Relaxed structures from a DFT study of a 3-layer stack of GaS in AbbA CaaC AccA stacking; sites lettered from the bottom, anions in capitals

They can include metastable forms, forms that only their symmetry keeps from distorting, and reference structures, such as a clean host or a free molecule. Many lattices were held, and may come from another functional.

A free-standing sheet (6 Ga and 6 S atoms), relaxed in r2SCAN+rVV10:
12
Lattice="3.0972 -1.7882 0 3.0972 1.7882 0 0 0 35" pbc="T T F"
S 0 0 7.424
Ga 2.065 0 8.501
Ga 2.065 0 10.938
S 0 0 12.014
S 4.13 0 15.198
Ga 0 0 16.273
Ga 0 0 18.711
S 4.13 0 19.786
S 0 0 22.994
Ga 4.13 0 24.069
Ga 4.13 0 26.507
S 0 0 27.584

A free-standing sheet (6 Ga and 6 S atoms), relaxed in rev-vdW-DF2:
12
Lattice="3.1181 -1.8002 0 3.1181 1.8002 0 0 0 35" pbc="T T F"
S 0 0 7.408
Ga 2.079 0 8.501
Ga 2.079 0 10.954
S 0 0 12.048
S 4.157 0 15.17
Ga 0 0 16.263
Ga 0 0 18.717
S 4.157 0 19.81
S 0 0 22.962
Ga 4.157 0 24.056
Ga 4.157 0 26.509
S 0 0 27.602

A free-standing sheet (6 Ga and 6 S atoms), relaxed in optB86b-vdW:
12
Lattice="3.1107 -1.796 0 3.1107 1.796 0 0 0 35" pbc="T T F"
S 0 0 7.407
Ga 2.074 0 8.503
Ga 2.074 0 10.953
S 0 0 12.048
S 4.148 0 15.169
Ga 0 0 16.265
Ga 0 0 18.715
S 4.148 0 19.811
S 0 0 22.961
Ga 4.148 0 24.057
Ga 4.148 0 26.507
S 0 0 27.603

A free-standing sheet (6 Ga and 6 S atoms), relaxed in LDA:
12
Lattice="3.059 -1.7661 0 3.059 1.7661 0 0 0 35" pbc="T T F"
S 0 0 7.611
Ga 2.039 0 8.694
Ga 2.039 0 11.103
S 0 0 12.187
S 4.079 0 15.196
Ga 0 0 16.28
Ga 0 0 18.69
S 4.079 0 19.774
S 0 0 22.828
Ga 4.079 0 23.912
Ga 4.079 0 26.321
S 0 0 27.404
